Relaxed surfaces of LaPtBi (F-43m)

Miller indices refer to the conventional cell with roughly a = 6.8 Å. A slab's termination, or an adsorbate's site, needn't be the most stable one. Unless it was free, the lattice is the bulk crystal's, which may come from another functional.

A (110) slab (6 Bi, 6 La and 6 Pt atoms), relaxed in PBEsol:
18
Lattice="4.8545 0 0 0 6.8652 0 0 0 27.7761" pbc="T T F"
Bi 0 3.44 7.698
La 0 0.017 7.832
Pt 2.427 1.708 8.099
La 2.427 3.408 10.228
Pt 0 5.216 10.158
Bi 2.427 6.808 10.27
La 0 0.003 12.675
Pt 2.427 1.712 12.704
Bi 0 3.436 12.664
Bi 2.427 0.003 15.112
La 2.427 3.435 15.102
Pt 0 5.144 15.072
Bi 0 3.375 17.507
La 0 6.84 17.548
Pt 2.427 1.783 17.618
Pt 0 5.141 19.677
La 2.427 3.45 19.944
Bi 2.427 0.008 20.078

A (100) slab (10 Bi, 10 La and 10 Pt atoms), relaxed in PBEsol:
30
Lattice="6.8652 0 0 0 6.8652 0 0 0 32.8031" pbc="T T F"
Pt 1.716 5.149 8.546
Bi 3.508 0.076 9.544
Bi 6.789 3.357 9.544
La 6.813 0.052 9.552
La 3.485 3.38 9.552
Pt 1.716 1.716 11.257
Pt 5.149 5.149 11.257
Bi 6.857 0.008 12.965
La 0.011 3.443 12.971
Bi 3.441 3.425 12.965
La 3.422 6.854 12.971
Pt 5.149 1.716 14.673
Pt 1.716 5.149 14.695
Bi 3.435 0 16.402
La 6.863 0 16.402
La 3.435 3.433 16.402
Bi 6.863 3.433 16.402
Pt 1.716 1.716 18.108
Pt 5.149 5.149 18.13
La 3.422 0.011 19.832
La 0.011 3.422 19.832
Bi 3.441 3.441 19.838
Bi 6.857 6.857 19.838
Pt 5.149 1.716 21.546
Pt 1.716 5.149 21.546
La 3.485 3.485 23.251
Bi 6.789 3.508 23.259
Bi 3.508 6.789 23.259
La 6.813 6.813 23.251
Pt 1.716 1.716 24.257

A (210) slab (10 Bi, 10 La and 10 Pt atoms), relaxed in PBEsol with the first 12 atoms held:
30
Lattice="6.8652 0 0 -3.4326 7.6756 0 0 0 30.2236" pbc="T T F"
La 0 1.535 12.425
Bi 3.433 1.535 12.425
Pt 1.716 6.908 13.193
Bi 0 4.605 13.96
La 3.433 4.605 13.96
Pt 1.716 2.303 14.728
Bi 0 0 15.496
La 3.433 0 15.496
Pt -1.716 5.373 16.263
La 0 3.07 17.031
Bi 3.433 3.07 17.031
Pt 5.149 0.768 17.798
Bi -0.098 7.574 7.808
La 6.759 0.073 7.966
Pt 1.738 5.478 8.868
La 3.492 2.991 9.284
Bi 0.048 3.089 9.292
Pt 1.68 0.781 10.109
La 0.016 6.124 10.898
Bi 3.498 6.118 10.934
Pt 5.096 3.789 11.599
Bi 0.063 6.146 18.513
La 3.452 6.132 18.561
Pt 1.689 3.842 19.37
La 3.435 1.569 20.102
Bi 0.063 1.498 20.163
Pt -1.722 6.817 20.579
La 0.066 4.724 21.608
Pt 5.152 2.792 21.837
Bi 3.363 4.866 21.796

A (310) slab (10 Bi, 10 La and 10 Pt atoms), relaxed in PBEsol:
30
Lattice="6.8652 0 0 0 10.8549 0 0 0 25.4094" pbc="T T F"
Bi 6.762 7.472 7.804
La 3.354 7.618 7.915
Pt 5.223 1.841 8.429
La 0.086 10.671 8.874
Bi 3.388 10.727 8.865
Pt 1.72 5.633 9.158
Bi 0.108 3.302 9.916
La 3.452 3.249 9.952
Pt 5.07 8.646 9.991
Pt 1.718 1.076 11.037
La 0.005 6.527 11.09
Bi 3.478 6.528 11.147
Pt 5.137 4.299 12.11
La 3.428 9.789 12.211
Bi 6.856 9.763 12.18
Bi 3.423 2.177 13.23
La 6.861 2.151 13.198
Pt 1.705 7.642 13.299
Bi 0.046 5.413 14.262
La 3.438 5.413 14.319
Pt 5.151 0.009 14.373
Pt 1.637 3.295 15.418
Bi 3.541 8.639 15.493
La 0.019 8.692 15.457
Pt 5.153 6.307 16.252
Bi 6.82 1.213 16.544
La 3.518 1.269 16.535
Pt 1.791 10.1 16.98
La 6.787 4.323 17.495
Bi 3.33 4.468 17.605

A (531) slab (10 Bi, 10 La and 10 Pt atoms), relaxed in PBEsol with the first 12 atoms held:
30
Lattice="8.4082 0 0 -1.4014 8.2906 0 0 0 26.9543" pbc="T T F"
Pt 7.007 6.869 11.301
Bi 7.007 1.184 11.591
La 4.204 6.396 12.172
Pt 4.204 0.711 12.462
Bi 2.803 3.316 12.752
La 1.401 0.237 13.332
Pt 0 2.842 13.622
Bi 7.007 5.448 13.912
La 5.605 2.369 14.493
Pt 4.204 4.974 14.783
Bi 2.803 7.58 15.073
La 1.401 4.501 15.653
Bi 1.335 3.213 8.092
Pt 2.384 0.714 8.341
La 6.888 8.258 8.723
Pt 7.143 2.738 9.212
Bi 5.547 5.233 9.216
La 4.247 2.154 9.816
Pt 2.856 4.62 10.145
Bi 1.444 7.249 10.417
La -0.007 4.291 11.038
Pt -0.033 7.124 15.975
Bi -0.034 1.307 16.196
La 5.593 6.514 16.917
Pt 5.619 0.949 17.077
Bi 4.139 3.487 17.462
La 2.825 0.38 17.966
Pt 1.286 2.976 17.984
Bi 0.045 5.644 18.561
La 6.973 2.758 18.883

A (100) slab (5 Bi, 5 La and 5 Pt atoms), relaxed in PBEsol with the first 6 atoms held:
15
Lattice="4.8545 0 0 0 4.8545 0 0 0 31.0868" pbc="T T F"
La 0 0 12.969
Bi 2.427 2.427 12.969
Pt 0 2.427 14.685
Bi 0 0 16.402
La 2.427 2.427 16.402
Pt 2.427 0 18.118
Pt 0 2.427 8.308
Bi 0 0 9.529
La 2.427 2.427 9.538
Pt 2.427 0 11.289
La 0 0 19.83
Bi 2.427 2.427 19.83
Pt 0 2.427 21.549
La 2.427 2.427 23.217
Bi 0 0 23.26

A (331) slab (10 Bi, 10 La and 10 Pt atoms), relaxed in PBEsol with the first 12 atoms held:
30
Lattice="4.8545 0 0 2.4272 10.58 0 0 0 30.6024" pbc="T T F"
Bi 4.854 4.455 12.545
Pt 2.427 2.784 12.939
La 4.854 1.114 13.332
Bi 2.427 8.353 14.12
Pt 4.854 6.682 14.514
La 2.427 5.012 14.907
Bi 2.427 1.671 15.695
Pt 0 0 16.089
La 4.854 8.91 16.482
Bi 4.854 5.568 17.27
Pt 2.427 3.898 17.664
La 4.854 2.227 18.057
Bi 4.854 3.247 7.924
Pt 2.427 1.773 8.511
La 2.427 10.545 8.613
Bi 2.427 7.259 9.27
Pt 4.854 5.582 9.77
La 2.427 3.981 10.19
Bi 2.427 0.533 11.015
Pt 2.427 9.481 11.26
La 4.854 7.76 11.711
Bi 2.427 9.482 18.886
Pt 4.854 7.901 19.32
La 2.427 6.138 19.621
Bi 2.427 2.686 20.382
Pt 4.854 1.111 20.834
La 4.854 9.959 21.322
Pt 2.427 4.903 22.094
Bi 4.854 6.665 22.099
La 4.854 3.384 22.66

A (531) slab (10 Bi, 10 La and 10 Pt atoms), relaxed in PBEsol with the first 12 atoms held:
30
Lattice="8.4082 0 0 -1.4014 8.2906 0 0 0 26.9543" pbc="T T F"
Bi 1.401 7.343 11.301
La 0 4.264 11.882
Pt 7.007 6.869 12.172
Bi 7.007 1.184 12.462
La 4.204 6.396 13.042
Pt 4.204 0.711 13.332
Bi 2.803 3.316 13.622
La 1.401 0.237 14.202
Pt 0 2.842 14.493
Bi 7.007 5.448 14.783
La 5.605 2.369 15.363
Pt 4.204 4.974 15.653
Bi 5.584 0.934 7.989
La 2.955 6.212 8.487
Bi 1.378 3.113 8.913
Pt 2.926 0.592 8.975
La 6.998 8.247 9.483
Pt 7.127 2.446 9.867
Bi 5.663 5.192 10.113
La 4.223 2.215 10.754
Pt 2.785 4.837 10.908
Bi 2.783 7.48 15.885
La 1.405 4.432 16.554
Pt -0.026 7.126 16.748
Bi -0.09 1.336 17.23
Pt 5.517 0.83 17.703
La 5.615 6.541 17.678
Bi 4.465 3.508 18.414
Pt 1.869 2.67 18.649
La 2.89 0.287 18.771

A (211) slab (20 Bi, 20 La and 20 Pt atoms), relaxed in PBEsol with the first 18 atoms held:
60
Lattice="9.7089 0 0 0 11.8909 0 0 0 29.6536" pbc="T T F"
Bi 0 1.982 13.425
Bi 4.854 1.982 13.425
Pt 0 4.955 13.425
Pt 4.854 4.955 13.425
La 0 7.927 13.425
La 4.854 7.927 13.425
Pt 2.427 0.991 14.827
Pt 7.282 0.991 14.827
La 2.427 3.964 14.827
La 7.282 3.964 14.827
Bi 2.427 9.909 14.827
Bi 7.282 9.909 14.827
La 0 0 16.228
La 4.854 0 16.228
Bi 0 5.945 16.228
Bi 4.854 5.945 16.228
Pt 0 8.918 16.228
Pt 4.854 8.918 16.228
Bi 0 5.987 7.724
La 0 0.019 8.045
Pt 0 8.72 8.348
Bi 2.438 1.944 9.117
Bi 7.271 1.944 9.117
La 2.45 7.887 9.263
La 7.259 7.887 9.263
Pt 2.246 4.977 9.415
Pt 7.462 4.977 9.415
La 4.854 3.962 10.513
Bi 4.854 9.907 10.534
Pt 0 0.957 10.593
La 0 3.949 10.618
Pt 4.854 1.149 10.663
Bi 0 9.97 10.797
La 2.496 0.027 12.007
La 7.213 0.027 12.007
Pt 2.439 8.882 11.985
Pt 7.27 8.882 11.985
Bi 2.449 5.949 12.066
Bi 7.26 5.949 12.066
Bi 2.439 1.992 17.64
Bi 7.27 1.992 17.64
La 2.438 7.924 17.624
La 7.271 7.924 17.624
Pt 2.563 4.942 17.677
Pt 7.146 4.942 17.677
Pt 4.854 0.905 18.973
La 0 4.006 18.962
Bi 0 10.002 19.003
Pt 0 0.975 19.06
La 4.854 3.957 19.171
Bi 4.854 9.876 19.301
Pt 2.263 8.914 20.204
Pt 7.446 8.914 20.204
La 2.382 0.102 20.461
La 7.327 0.102 20.461
Bi 2.536 6.008 20.512
Bi 7.173 6.008 20.512
Pt 0 5.066 21.423
La 0 7.869 21.676
Bi 0 2.123 21.751

A (221) slab (10 Bi, 10 La and 10 Pt atoms), relaxed in PBEsol with the first 10 atoms held:
30
Lattice="4.8545 0 0 0 14.5634 0 0 0 27.0821" pbc="T T F"
Pt 0 13.754 11.825
Bi 0 4.854 12.397
La 2.427 12.136 12.397
Pt 2.427 3.236 12.969
La 0 1.618 13.541
Bi 2.427 8.9 13.541
Pt 0 7.282 14.113
La 2.427 5.664 14.685
Bi 0 12.945 14.685
Pt 2.427 11.327 15.257
Bi 0 3.112 7.944
Pt 2.427 1.714 8.68
La 0 14.501 9.011
Bi 2.427 7.269 9.108
Pt 0 5.756 9.581
La 2.427 4.079 10.11
Bi 0 11.336 10.057
Pt 2.427 9.698 10.654
La 0 8.163 11.249
Bi 2.427 0.782 11.312
Bi 2.427 2.388 15.844
La 0 9.701 15.823
Pt 0 0.763 16.394
Bi 0 6.383 16.929
La 2.427 13.681 17.015
Pt 2.427 4.816 17.603
La 0 3.199 18.075
Bi 2.427 10.506 18.223
Pt 0 8.76 18.423
La 2.427 7.29 19.123
